Relaxed structures from a DFT study of one Xe atom in amorphous sp²-bonded BN

They can include metastable forms, forms that only their symmetry keeps from distorting, and reference structures, such as a clean host or a free molecule. Many lattices were held, and may come from another functional. Learned potentials proposed many of the starting structures, and made any amorphous part.

A cell of the film with one added Xe (66 B, 66 N and 1 Xe atoms), relaxed in r2SCAN+rVV10:
133
Lattice="10.9552 0.1116 -0.0539 0.1115 10.958 -0.0725 -0.0525 -0.0723 10.4392" pbc="T T T"
B 2.276 9.881 -0.039
B 9.725 10.35 0.065
B 3.881 1.889 0.178
N 8.147 5.574 0.166
N 9.982 0.833 0.313
B 4.794 6.804 0.269
B 8.702 6.981 0.269
B 5.756 0.174 0.416
N 3.313 6.939 0.398
B 6.842 5.012 0.538
B 0.417 0.604 0.621
N 6.784 3.488 0.609
N 10.146 7.126 0.557
N 5.657 5.818 0.961
B 10.861 8.22 1.153
N 10.138 9.527 1.249
N 2.665 9.989 1.349
B 9.203 1.196 1.45
N 7.748 1.263 1.357
N 3.229 1.549 1.425
B 2.42 6.894 1.511
B 7.511 2.729 1.588
N 1.288 7.947 1.614
B 2.355 0.48 1.677
N 5.892 10.909 1.825
N 0.962 0.853 1.91
B 7.211 0.106 2.07
B 1.842 9.196 2.209
B 5.267 5.559 2.345
B 3.075 2.407 2.567
N 4.534 4.326 2.604
B 3.113 4.668 2.594
N 2.757 6.073 2.618
B 9.566 9.712 2.578
N 2.181 3.581 2.73
N 8.116 10.051 2.681
N 9.699 1.348 2.792
N 8.156 3.216 2.824
B 5.265 10.173 2.898
B 0.164 1.353 2.952
B 7.355 8.939 3.211
N 5.932 8.979 3.314
N 5.741 6.532 3.357
B 4.948 3.281 3.523
B 8.693 2.091 3.598
N 4.019 2.187 3.648
B 5.11 7.834 3.555
N 1.725 9.552 3.639
B 7.166 6.544 3.71
N 8.017 7.744 3.676
N 10.211 9.03 3.746
N 4.101 10.599 3.732
B 1.152 3.48 3.754
B 7.384 4.023 3.752
B 2.726 6.954 3.788
N 3.701 8.071 3.874
B 3.2 9.467 3.925
B 9.456 7.826 3.999
N 0.661 2.133 4.058
N 6.215 3.252 4.19
N 7.788 5.332 4.189
B 4.406 0.983 4.275
B 0.603 9.097 4.426
B 0.451 5.995 4.466
N 10.056 6.588 4.48
N 0.588 4.539 4.583
N 1.633 6.846 4.646
N 8.075 1.751 4.922
B 6.601 2.027 4.857
B 8.864 5.856 5.031
N 5.519 1.116 5.282
B 0.1 1.869 5.326
Xe 3.759 4.81 5.382
N 10.257 0.837 5.717
B 1.645 7.537 5.939
N 0.845 8.745 5.88
B 8.831 1.02 5.971
B 0.32 4.185 5.959
N 0.364 2.828 6.337
N 8.719 6.107 6.415
B 5.205 1.17 6.698
B 10.84 0.34 6.939
B 10.094 6.378 6.923
B 10.825 8.883 6.934
N 10.928 5.171 7.008
N 2.097 6.877 7.196
N 8.331 0.645 7.346
N 4.344 2.184 7.37
N 10.354 10.098 7.434
N 10.594 7.55 7.522
B 0.694 2.403 7.646
B 7.966 5.742 7.582
N 5.905 0.306 7.664
B 3.191 5.903 7.659
N 0.773 0.994 7.805
B 4.465 3.634 7.754
N 5.773 4.31 7.788
N 4.486 6.53 7.753
B 5.689 5.764 7.887
N 4.706 9.162 7.925
B 7.087 1.112 7.993
B 0.978 7.002 8.082
B 9.132 10.571 8.064
B 7.04 3.676 8.235
N 3.246 4.449 8.195
N 6.914 6.552 8.167
N 8.221 4.457 8.295
N 3.012 0.13 8.377
B 3.588 1.489 8.379
B 0.11 4.52 8.371
B 4.763 7.817 8.42
B 3.462 9.693 8.435
B 5.713 10.163 8.396
N 0.953 3.396 8.676
B 1.609 0.375 8.788
N 6.964 2.32 8.77
B 2.382 3.503 8.885
N 10.292 5.203 9.42
B 6.704 7.265 9.413
N 2.63 8.874 9.351
N 8.828 9.967 9.386
N 3.074 2.341 9.483
B 8.903 4.895 9.535
N 1.181 6.741 9.482
N 5.329 7.55 9.725
N 6.349 10.103 9.783
B 2.394 7.506 9.854
B 7.614 9.315 9.878
B 6.256 2.364 10.034
N 1.332 10.86 9.986
B 10.902 6.324 10.061
N 7.724 7.901 10.253
N 5.197 1.407 10.365

A cell of the film (66 B and 66 N atoms), relaxed in r2SCAN+rVV10:
132
Lattice="10.9552 0.1116 -0.0539 0.1115 10.958 -0.0725 -0.0525 -0.0723 10.4392" pbc="T T T"
B 2.354 9.938 0.037
N 5.365 1.426 0.093
N 8.053 5.554 0.092
B 9.772 10.428 0.105
B 4.734 6.731 0.238
B 8.655 6.943 0.16
B 5.87 0.098 0.253
N 3.26 6.892 0.379
N 10.171 0.84 0.457
N 10.08 7.101 0.5
N 6.714 3.502 0.611
B 6.758 5.027 0.566
B 0.639 0.63 0.829
N 5.589 5.834 1.065
B 10.803 8.184 1.113
N 10.093 9.507 1.242
B 4.797 1.29 1.422
N 7.861 1.352 1.393
N 2.721 9.893 1.407
B 9.338 1.302 1.511
B 2.413 6.879 1.525
B 7.519 2.807 1.594
N 1.228 7.884 1.561
N 3.504 1.61 1.862
N 5.691 0.199 1.995
B 7.221 0.278 2.082
N 1.199 0.805 2.134
B 1.804 9.115 2.166
B 2.712 0.302 2.258
B 5.226 5.724 2.511
B 9.499 9.738 2.54
N 8.049 10.16 2.643
N 2.876 6.178 2.682
N 9.859 1.594 2.807
N 8.103 3.311 2.832
B 3.185 4.763 2.844
B 3.216 2.491 2.979
N 2.284 3.658 2.959
N 4.599 4.509 3.028
B 5.098 10.342 2.99
B 0.339 1.408 3.062
B 7.281 9.134 3.325
N 5.734 6.769 3.41
N 3.747 10.623 3.392
N 5.853 9.233 3.499
B 8.831 2.275 3.608
N 1.626 9.427 3.59
B 7.141 6.726 3.736
B 5.083 8.022 3.713
N 10.114 9.14 3.737
B 7.402 4.161 3.794
N 7.952 7.933 3.783
B 1.212 3.528 3.912
B 2.777 6.992 3.899
B 3.066 9.453 3.901
B 5.015 3.5 3.964
B 9.403 7.937 4.018
N 7.806 5.503 4.07
N 3.691 8.141 4.081
N 0.811 2.15 4.211
N 4.053 2.446 4.196
N 10.056 6.686 4.429
B 0.494 9.147 4.389
N 6.353 3.422 4.482
B 0.442 6.036 4.5
N 0.527 4.574 4.66
N 1.673 6.806 4.72
B 4.495 1.392 5.035
N 8.32 1.936 4.951
B 6.865 2.156 4.956
B 8.889 5.922 4.957
N 5.941 1.132 5.273
B 0.142 1.865 5.404
N 10.349 0.781 5.729
N 0.713 8.791 5.819
B 1.584 7.651 5.91
B 8.952 1.099 5.983
B 0.273 4.209 6.028
N 3.971 0.601 6.151
B 5.388 0.429 6.413
N 0.208 2.851 6.414
N 8.772 6.007 6.358
B 10.092 6.357 6.944
B 10.731 8.896 6.905
B 10.844 0.321 6.991
N 0.039 5.109 7.139
N 2.068 7.111 7.167
N 8.357 0.734 7.332
B 3.164 6.118 7.312
B 3.417 1.083 7.389
N 4.51 6.618 7.381
B 4.256 3.761 7.509
N 3.107 4.699 7.489
B 7.945 5.651 7.471
N 10.529 7.568 7.5
N 10.319 10.103 7.479
N 5.638 4.28 7.601
B 5.635 5.748 7.593
N 5.992 0.126 7.681
B 0.594 2.408 7.707
N 3.469 2.522 7.717
N 0.652 1.027 7.935
B 7.059 1.109 7.946
B 2.417 3.543 8.021
N 6.877 6.485 7.969
N 4.603 9.141 7.965
B 0.938 7.052 8.053
B 9.123 10.643 8.091
B 6.886 3.651 8.15
N 8.112 4.384 8.242
N 2.857 0.081 8.288
B 4.727 7.75 8.286
B 0.187 4.521 8.428
B 3.325 9.661 8.434
B 5.651 10.049 8.431
N 1.125 3.419 8.63
N 6.769 2.305 8.714
B 1.582 0.434 8.868
B 6.67 7.139 9.244
N 10.243 5.1 9.433
N 1.123 6.709 9.437
N 2.554 8.884 9.421
B 8.823 4.827 9.479
N 8.811 10.099 9.453
N 5.277 7.332 9.578
B 7.664 9.263 9.813
N 6.332 9.947 9.791
B 2.317 7.497 9.873
B 6.187 2.39 10.045
B 10.844 6.275 10.027
N 7.726 7.839 10.026
N 1.41 0.058 10.198

A cell of the film with one added Xe (66 B, 66 N and 1 Xe atoms), relaxed in r2SCAN+rVV10:
133
Lattice="10.8452 0.2062 -0.0122 0.2051 10.6247 0.0853 -0.0116 0.0853 10.9186" pbc="T T T"
N 4.727 0.266 0.106
N 6.762 1.639 0.122
B 10.396 2.678 0.251
N 2.49 3.753 0.262
B 3.379 4.909 0.372
N 10.797 1.322 0.619
B 1.028 7.736 0.621
B 1.38 1.163 0.909
N 10.559 7.472 0.902
B 10.133 10.777 0.929
N 8.859 4.997 1.049
B 5.653 5.65 0.994
B 3.197 8.922 1.142
N 0.096 3.512 1.157
N 4.446 4.929 1.335
B 1.488 3.707 1.363
B 6.954 1.258 1.508
N 1.986 8.224 1.621
B 5.008 10.543 1.558
B 10.022 4.597 1.817
B 8.102 6.024 1.796
N 6.664 5.958 2.002
N 4.096 9.552 2.081
N 1.996 1.224 2.217
B 10.027 7.631 2.219
N 5.813 0.656 2.251
N 8.121 1.747 2.277
N 9.742 10.383 2.316
B 2.873 2.405 2.486
B 4.537 4.107 2.534
N 2.137 3.711 2.626
N 4.247 2.627 2.657
N 8.86 6.934 2.684
B 8.921 0.787 3.019
B 5.441 1.846 2.956
B 1.518 7.906 3.005
N 10.266 4.985 3.212
N 10.913 8.326 3.174
B 10.734 9.739 3.178
B 7.768 2.673 3.33
B 1.765 0.414 3.396
B 6.246 5.752 3.405
N 5.32 4.664 3.581
B 3.937 9.68 3.55
B 9.528 6.122 3.717
N 6.409 2.557 3.765
B 1.722 3.951 3.989
N 0.732 10.44 4.027
N 3.019 0.13 4.084
B 10.181 3.748 4.051
N 2.255 7.336 4.076
N 8.818 3.268 4.212
N 4.439 8.691 4.443
N 9.13 0.898 4.509
B 5.767 3.634 4.5
B 3.678 7.451 4.458
N 0.65 3.108 4.605
N 2.462 4.962 4.654
N 6.746 6.385 4.66
B 10.497 0.683 4.915
B 1.694 6.2 4.872
N 9.322 6.264 5.143
B 8.644 2.148 5.198
N 4.314 6.418 5.189
B 3.266 0.549 5.437
B 7.927 5.98 5.414
B 1.173 2.076 5.471
B 5.65 6.908 5.476
B 3.474 5.338 5.611
N 2.606 1.814 5.809
B 4.843 9.075 5.813
N 5.737 3.614 5.938
N 0.191 1.199 6.117
N 0.874 6.081 6.086
B 10.295 6.121 6.218
B 7.184 3.785 6.309
N 8.003 2.522 6.413
N 4.379 10.371 6.36
N 5.664 8.052 6.455
N 7.663 5.1 6.569
B 5.239 2.462 6.704
Xe 9.275 9.169 6.844
N 5.979 1.245 7.039
N 3.151 5.212 7.034
B 1.779 5.68 7.233
B 2.79 2.067 7.263
B 4.979 0.202 7.441
B 7.32 1.677 7.415
B 0.369 1.286 7.539
N 4.067 2.594 7.62
N 9.773 5.846 7.562
B 8.37 5.541 7.741
B 4.272 5.516 7.924
B 5.552 7.739 7.889
N 1.689 1.667 8.11
N 4.526 6.891 8.439
N 5.233 4.58 8.544
N 10.191 1.272 8.587
N 1.238 5.858 8.562
B 10.652 5.924 8.687
N 7.791 1.794 8.764
B 4.617 3.29 8.798
N 6.627 8.197 8.795
N 5.143 10.158 8.815
N 7.547 5.872 8.92
B 9.167 2.225 9.103
B 6.465 9.54 9.192
B 6.234 5.441 9.329
B 7.631 7.33 9.343
B 1.736 0.972 9.397
N 1.325 10.235 9.516
B 10.748 10.811 9.56
B 1.939 6.526 9.664
B 7.32 1.035 9.91
B 4.45 6.563 9.894
N 7.519 10.175 9.907
N 10.058 5.819 10.008
B 2.023 9.071 9.954
N 4.452 2.645 10.103
N 9.502 3.243 10.125
N 1.331 7.784 10.096
N 8.691 7.939 10.137
B 4.374 10.115 10.116
B 8.674 9.402 10.258
N 3.176 6.083 10.357
N 5.7 6.171 10.519
N 2.196 1.495 10.642
B 3.043 2.671 10.613
B 9.346 4.726 10.573
B 9.784 7.119 10.646
N 3.361 9.192 10.584
N 9.841 10.216 10.617
B 5.289 1.626 10.676

A cell of the film with one added Xe (66 B, 66 N and 1 Xe atoms), relaxed in r2SCAN+rVV10:
133
Lattice="10.8452 0.2062 -0.0122 0.2051 10.6247 0.0853 -0.0116 0.0853 10.9186" pbc="T T T"
N 4.727 0.259 0.1
N 6.762 1.631 0.141
N 2.491 3.783 0.241
B 10.39 2.682 0.257
B 3.391 4.93 0.349
B 1.038 7.715 0.616
N 10.778 1.33 0.66
B 1.366 1.182 0.936
N 10.562 7.477 0.897
N 8.862 5.006 1.037
B 5.661 5.675 0.977
B 10.106 10.787 0.978
N 0.096 3.527 1.146
B 3.205 8.903 1.137
B 1.488 3.728 1.342
N 4.456 4.946 1.316
B 6.943 1.247 1.527
N 2.006 8.186 1.614
B 4.995 10.544 1.558
B 10.017 4.602 1.814
B 8.11 6.041 1.781
N 6.672 5.983 1.981
N 4.086 9.55 2.078
N 1.995 1.242 2.233
B 10.036 7.645 2.217
N 5.793 0.656 2.26
N 8.106 1.722 2.311
N 9.715 10.368 2.358
B 2.879 2.422 2.473
B 4.553 4.121 2.515
N 4.25 2.644 2.649
N 2.142 3.726 2.598
N 8.869 6.946 2.675
B 5.433 1.85 2.965
B 1.529 7.858 2.996
B 8.877 0.748 3.072
N 10.244 4.979 3.214
N 10.937 8.336 3.169
B 10.738 9.746 3.199
B 1.757 0.437 3.41
B 7.763 2.656 3.357
B 6.262 5.767 3.383
B 3.914 9.666 3.544
N 5.347 4.672 3.558
B 9.526 6.131 3.71
N 6.399 2.551 3.786
B 10.184 3.735 4.045
B 1.755 3.907 3.974
N 2.258 7.222 4.037
N 0.71 10.487 4.034
N 3.015 0.129 4.082
N 8.831 3.239 4.229
B 3.671 7.398 4.448
N 4.388 8.664 4.437
B 5.764 3.647 4.497
N 9.075 0.85 4.575
N 0.664 3.094 4.576
N 6.754 6.405 4.633
N 2.538 4.868 4.661
B 1.72 6.081 4.85
B 10.463 0.705 4.936
N 9.326 6.311 5.135
B 8.636 2.142 5.237
N 4.328 6.394 5.201
B 3.279 0.553 5.429
B 7.93 6.02 5.399
B 1.16 2.084 5.478
B 5.657 6.908 5.458
B 3.517 5.29 5.626
N 2.587 1.788 5.831
B 4.849 9.074 5.783
N 5.713 3.644 5.939
N 0.879 5.916 6.044
N 0.14 1.264 6.13
B 10.297 6.112 6.199
B 7.167 3.821 6.312
N 4.427 10.384 6.323
N 7.982 2.561 6.435
N 5.68 8.059 6.418
N 7.66 5.136 6.55
B 5.218 2.488 6.711
Xe 1.461 8.848 6.83
N 3.17 5.185 7.046
N 5.967 1.279 7.051
B 1.785 5.596 7.224
B 2.776 2.043 7.285
B 4.989 0.209 7.425
B 7.299 1.716 7.433
N 9.765 5.907 7.549
B 0.346 1.278 7.558
N 4.044 2.604 7.632
B 8.367 5.575 7.723
B 5.581 7.744 7.849
B 4.292 5.511 7.926
N 1.676 1.619 8.131
N 4.563 6.893 8.41
N 1.242 5.835 8.545
N 10.165 1.241 8.597
N 5.248 4.575 8.555
B 10.652 5.939 8.672
N 6.667 8.213 8.733
N 7.773 1.813 8.779
B 4.616 3.292 8.81
N 5.144 10.151 8.796
N 7.556 5.883 8.91
B 9.155 2.221 9.11
B 6.478 9.547 9.153
B 6.246 5.455 9.326
B 7.656 7.348 9.307
B 1.723 0.972 9.445
B 1.948 6.52 9.638
N 1.299 10.257 9.643
B 10.728 10.823 9.624
B 7.313 1.038 9.92
B 4.47 6.586 9.868
N 7.514 10.182 9.892
N 10.063 5.829 9.996
B 2.014 9.075 9.991
N 4.452 2.644 10.113
N 9.509 3.244 10.12
N 1.333 7.773 10.088
N 8.709 7.956 10.11
B 4.382 10.107 10.107
N 3.197 6.094 10.32
B 8.665 9.414 10.262
N 5.714 6.204 10.507
B 3.044 2.689 10.62
B 9.356 4.735 10.564
B 9.793 7.132 10.633
N 3.373 9.177 10.579
N 2.186 1.524 10.671
B 5.288 1.624 10.685
N 9.807 10.236 10.665

A cell of the film with one added Xe (66 B, 66 N and 1 Xe atoms), relaxed in r2SCAN+rVV10:
133
Lattice="10.8452 0.2062 -0.0122 0.2051 10.6247 0.0853 -0.0116 0.0853 10.9186" pbc="T T T"
N 6.799 1.513 0.149
B 10.365 2.839 0.137
N 2.526 3.72 0.226
N 4.631 0.461 0.278
B 3.428 4.907 0.407
N 10.844 1.461 0.507
B 9.986 0.246 0.812
B 1.121 7.707 0.766
B 1.379 1.215 0.861
N 8.81 5.138 0.994
N 10.654 7.462 1.033
N 0.083 3.631 1.066
B 5.693 5.704 1.059
B 1.471 3.72 1.324
B 3.183 8.92 1.328
N 4.513 4.905 1.365
B 7.008 1.19 1.548
B 5.098 10.506 1.641
B 9.976 4.683 1.731
B 8.103 6.123 1.83
N 2.057 8.137 1.8
N 2.074 1.205 2.104
N 6.667 6.074 2.067
N 4.187 9.517 2.159
N 5.917 0.566 2.328
N 8.151 1.751 2.298
B 10.071 7.652 2.327
N 9.843 10.458 2.285
B 2.959 2.415 2.403
B 4.697 4.048 2.525
N 4.334 2.587 2.644
N 2.171 3.673 2.56
N 8.889 6.968 2.771
B 8.955 0.782 3.032
B 5.495 1.758 3.026
B 1.507 7.794 3.143
N 10.198 4.951 3.174
B 10.807 9.799 3.174
N 10.939 8.389 3.279
B 1.817 0.465 3.358
B 7.784 2.615 3.392
B 6.338 5.739 3.467
N 5.515 4.567 3.56
B 3.917 9.649 3.589
B 9.527 6.081 3.768
N 6.441 2.422 3.888
N 3.07 0.196 4.049
B 10.192 3.712 4
B 1.832 3.851 3.956
N 0.777 10.551 3.999
N 2.217 7.036 4.097
N 8.843 3.217 4.251
B 3.649 7.27 4.408
N 9.113 0.832 4.544
N 0.687 3.084 4.518
B 5.845 3.569 4.547
N 4.217 8.592 4.457
N 6.83 6.326 4.746
N 2.616 4.707 4.758
B 10.5 0.725 4.902
B 1.756 5.917 4.933
N 4.415 6.298 5.068
B 8.646 2.114 5.25
N 9.38 6.169 5.222
B 3.292 0.562 5.425
B 1.179 2.1 5.45
B 7.985 5.947 5.537
B 5.689 6.859 5.495
B 3.63 5.245 5.645
B 4.746 8.984 5.764
N 2.593 1.789 5.852
N 5.732 3.669 5.982
N 0.136 1.3 6.089
N 0.938 5.791 6.124
B 10.364 5.946 6.279
N 4.417 10.339 6.26
N 7.97 2.52 6.447
B 7.179 3.809 6.398
N 5.592 8.005 6.402
N 7.688 5.109 6.74
B 5.172 2.525 6.754
Xe 1.269 8.813 6.76
N 5.879 1.303 7.073
N 3.302 5.366 7.07
B 2.747 2.167 7.282
B 1.895 5.661 7.287
B 7.239 1.689 7.426
B 5.326 10.66 7.362
B 0.25 1.403 7.504
N 3.994 2.756 7.646
N 9.886 5.706 7.644
B 8.511 5.394 7.88
B 5.57 8.06 7.915
B 4.372 5.745 8.002
N 1.555 1.842 8.105
N 5.55 9.639 8.306
N 10.068 1.316 8.523
N 5.325 4.713 8.583
N 1.361 5.953 8.593
N 4.501 7.098 8.565
N 6.965 7.934 8.654
N 7.682 1.768 8.778
B 4.662 3.43 8.792
B 10.785 5.919 8.764
B 6.752 9.319 9
B 9.05 2.265 9.092
B 1.664 1.019 9.265
N 7.855 5.556 9.277
B 7.864 7.185 9.395
N 1.238 10.33 9.447
B 6.339 5.397 9.488
B 10.67 10.88 9.496
B 2.032 6.621 9.711
B 7.302 0.926 9.898
N 7.593 10.074 9.876
B 4.505 6.637 9.955
N 4.562 2.735 10.087
N 9.394 3.321 10.06
N 10.229 5.836 10.07
B 1.878 9.217 10.1
N 1.39 7.847 10.223
N 8.837 7.893 10.23
B 8.752 9.355 10.307
B 9.046 4.932 10.368
N 2.408 1.399 10.505
B 3.15 2.716 10.54
N 3.237 6.132 10.458
N 5.772 6.196 10.572
N 9.875 10.267 10.625
B 5.33 1.706 10.739
B 9.948 7.098 10.74
B 3.336 0.235 10.764
N 3.041 9.541 10.892

A cell of the film with one added Xe (66 B, 66 N and 1 Xe atoms), relaxed in r2SCAN+rVV10:
133
Lattice="10.8452 0.2062 -0.0122 0.2051 10.6247 0.0853 -0.0116 0.0853 10.9186" pbc="T T T"
N 6.766 1.43 0.082
B 10.35 2.798 0.052
N 4.562 0.487 0.223
N 2.485 3.726 0.193
N 10.816 1.423 0.401
B 3.367 4.916 0.39
B 9.976 0.211 0.717
B 1.046 7.736 0.717
B 1.33 1.21 0.816
N 8.816 5.039 0.93
N 10.908 3.764 0.998
B 5.667 5.554 1.043
N 10.594 7.433 0.97
B 1.433 3.719 1.276
B 3.071 8.997 1.297
N 4.424 4.895 1.368
B 6.931 1.205 1.508
Xe 6.903 8.69 1.538
B 4.968 10.603 1.621
B 9.97 4.602 1.687
B 8.095 5.936 1.808
N 1.952 8.203 1.754
N 1.963 1.222 2.092
N 6.681 5.77 2.071
N 4.01 9.653 2.143
N 9.837 10.475 2.202
N 5.774 0.715 2.288
N 8.084 1.736 2.264
B 10.012 7.566 2.268
B 2.825 2.429 2.427
N 2.079 3.725 2.544
B 4.494 4.087 2.578
N 4.178 2.626 2.715
N 8.86 6.833 2.719
B 8.937 0.784 2.958
B 5.392 1.874 3.001
N 10.202 4.88 3.133
B 1.428 7.864 3.098
B 10.731 9.753 3.108
N 10.828 8.34 3.227
B 1.725 0.453 3.342
B 7.735 2.632 3.343
B 6.258 5.64 3.468
N 5.278 4.605 3.625
B 3.834 9.73 3.58
B 9.516 6.002 3.729
N 6.388 2.538 3.812
B 1.731 3.924 3.942
B 10.169 3.659 3.977
N 0.728 10.439 3.971
N 2.968 0.236 4.07
N 2.179 7.214 4.087
N 8.82 3.182 4.207
B 3.62 7.382 4.369
N 4.259 8.673 4.399
N 9.093 0.801 4.479
N 0.654 3.062 4.529
B 5.745 3.606 4.551
N 2.475 4.853 4.708
N 6.77 6.268 4.724
B 10.469 0.634 4.87
B 1.687 6.098 4.901
N 4.339 6.379 5.033
B 8.608 2.067 5.181
N 9.35 6.145 5.171
B 3.232 0.583 5.438
B 1.162 2.064 5.43
B 7.957 5.9 5.491
B 5.642 6.865 5.461
B 3.526 5.342 5.59
B 4.726 9.012 5.74
N 2.577 1.836 5.845
N 0.162 1.177 6.041
N 5.712 3.653 5.985
N 0.896 6.037 6.111
B 10.335 6.03 6.246
N 4.339 10.34 6.272
N 7.936 2.462 6.375
B 7.162 3.759 6.354
N 5.561 8.014 6.374
B 5.126 2.526 6.747
N 7.693 5.051 6.687
N 3.254 5.415 7.025
N 5.825 1.295 7.06
B 1.861 5.793 7.245
B 2.701 2.22 7.265
B 0.224 1.377 7.443
B 7.199 1.673 7.377
B 5.273 10.656 7.356
N 3.954 2.779 7.637
N 9.868 5.724 7.598
B 8.503 5.361 7.827
B 5.531 8.049 7.894
B 4.338 5.754 7.963
N 1.492 1.905 8.065
N 5.525 9.624 8.283
N 10.031 1.286 8.447
N 5.298 4.725 8.532
N 1.332 6.007 8.558
N 4.477 7.091 8.562
N 6.936 7.904 8.602
N 7.649 1.809 8.719
B 10.769 5.921 8.716
B 4.63 3.454 8.765
B 6.767 9.309 8.9
B 9.033 2.252 9.014
B 1.627 1.033 9.185
N 7.842 5.53 9.219
B 7.884 7.157 9.279
N 1.251 10.303 9.266
B 6.327 5.376 9.447
B 10.677 10.849 9.39
B 2.003 6.644 9.688
N 7.683 10.082 9.668
B 7.305 0.911 9.81
B 4.489 6.603 9.949
N 9.391 3.298 9.978
N 10.234 5.784 10.026
N 8.909 7.877 10.026
B 1.852 9.218 10.007
N 4.537 2.759 10.063
B 8.814 9.333 10.121
N 1.345 7.863 10.186
B 9.054 4.881 10.312
N 2.357 1.414 10.444
N 3.201 6.144 10.443
B 3.113 2.728 10.502
N 9.917 10.214 10.53
N 5.747 6.107 10.569
B 9.954 7.074 10.639
B 3.277 0.257 10.698
B 5.296 1.703 10.676
N 2.975 9.568 10.84

A cell of the film (66 B and 66 N atoms), relaxed in r2SCAN+rVV10:
132
Lattice="10.8452 0.2062 -0.0122 0.2051 10.6247 0.0853 -0.0116 0.0853 10.9186" pbc="T T T"
N 6.77 1.521 0.117
B 10.346 2.827 0.101
N 4.605 0.464 0.231
N 2.486 3.698 0.226
N 10.835 1.445 0.44
B 3.382 4.892 0.403
B 1.076 7.729 0.741
B 9.984 0.233 0.75
B 1.362 1.195 0.815
N 10.889 3.812 1.046
N 8.775 5.117 0.969
B 5.654 5.677 1.047
N 10.621 7.448 1.008
B 1.43 3.699 1.325
B 3.138 8.944 1.289
N 4.467 4.891 1.358
B 6.978 1.188 1.515
B 5.068 10.507 1.594
B 9.935 4.66 1.716
B 8.064 6.097 1.806
N 1.999 8.189 1.769
N 2.036 1.182 2.073
N 6.63 6.038 2.056
N 4.151 9.528 2.116
N 9.844 10.466 2.231
N 5.884 0.562 2.287
N 8.123 1.741 2.269
B 10.03 7.631 2.297
B 2.91 2.398 2.398
B 4.649 4.03 2.515
N 4.288 2.57 2.625
N 2.12 3.655 2.571
N 8.845 6.952 2.738
B 8.952 0.781 2.985
B 5.457 1.747 2.995
B 1.468 7.85 3.114
B 10.772 9.776 3.133
N 10.156 4.939 3.162
B 1.789 0.433 3.327
N 10.88 8.368 3.254
B 7.747 2.597 3.367
B 6.293 5.715 3.457
N 5.463 4.547 3.553
B 3.917 9.664 3.555
B 9.487 6.08 3.743
N 6.404 2.406 3.858
N 3.043 0.189 4.026
B 10.147 3.703 3.997
B 1.757 3.886 3.96
N 0.768 10.479 3.98
N 2.204 7.16 4.089
N 8.801 3.198 4.231
B 3.646 7.322 4.367
N 4.272 8.617 4.414
N 9.114 0.815 4.499
N 0.635 3.079 4.535
B 5.814 3.55 4.532
N 2.49 4.81 4.737
N 6.79 6.3 4.737
B 10.493 0.658 4.879
B 1.698 6.059 4.916
N 4.376 6.314 5.016
B 8.621 2.079 5.214
N 9.342 6.194 5.196
B 3.262 0.553 5.406
B 1.157 2.066 5.423
B 7.957 5.929 5.516
B 5.654 6.849 5.478
B 3.546 5.309 5.606
N 2.582 1.801 5.812
B 4.731 8.982 5.753
N 5.733 3.648 5.966
N 0.159 1.198 6.061
N 0.897 6.023 6.121
B 10.329 6.058 6.264
N 4.366 10.326 6.261
N 7.957 2.474 6.417
B 7.177 3.774 6.37
N 5.549 7.986 6.403
B 5.153 2.52 6.736
N 7.69 5.071 6.712
N 3.253 5.426 7.036
N 5.846 1.291 7.065
B 2.722 2.189 7.241
B 1.855 5.792 7.26
B 7.218 1.66 7.404
B 5.286 10.654 7.358
B 0.239 1.377 7.464
N 3.967 2.773 7.611
N 9.852 5.771 7.621
B 8.49 5.397 7.854
B 5.529 8.055 7.918
B 4.328 5.767 7.977
N 1.528 1.87 8.063
N 5.519 9.635 8.301
N 10.053 1.301 8.482
N 5.286 4.732 8.545
N 1.323 6.005 8.574
N 4.454 7.108 8.574
B 10.752 5.952 8.742
N 6.924 7.925 8.653
N 7.67 1.748 8.752
B 4.625 3.448 8.758
B 6.72 9.312 8.998
B 9.039 2.248 9.058
B 1.645 1.009 9.194
N 7.824 5.549 9.252
N 1.242 10.29 9.305
B 7.835 7.172 9.376
B 10.666 10.845 9.42
B 6.304 5.394 9.463
B 1.996 6.63 9.707
B 7.281 0.92 9.878
N 7.575 10.065 9.868
N 9.377 3.31 10.023
B 4.464 6.622 9.954
B 1.863 9.206 10.029
N 4.527 2.749 10.056
N 10.207 5.819 10.052
N 1.357 7.855 10.208
N 8.815 7.879 10.201
B 9.022 4.916 10.343
B 8.742 9.34 10.272
N 2.38 1.387 10.45
B 3.112 2.712 10.508
N 3.192 6.121 10.457
N 5.732 6.169 10.56
N 9.885 10.238 10.567
B 3.313 0.234 10.71
B 5.3 1.717 10.701
B 9.92 7.081 10.718
N 3.007 9.546 10.845
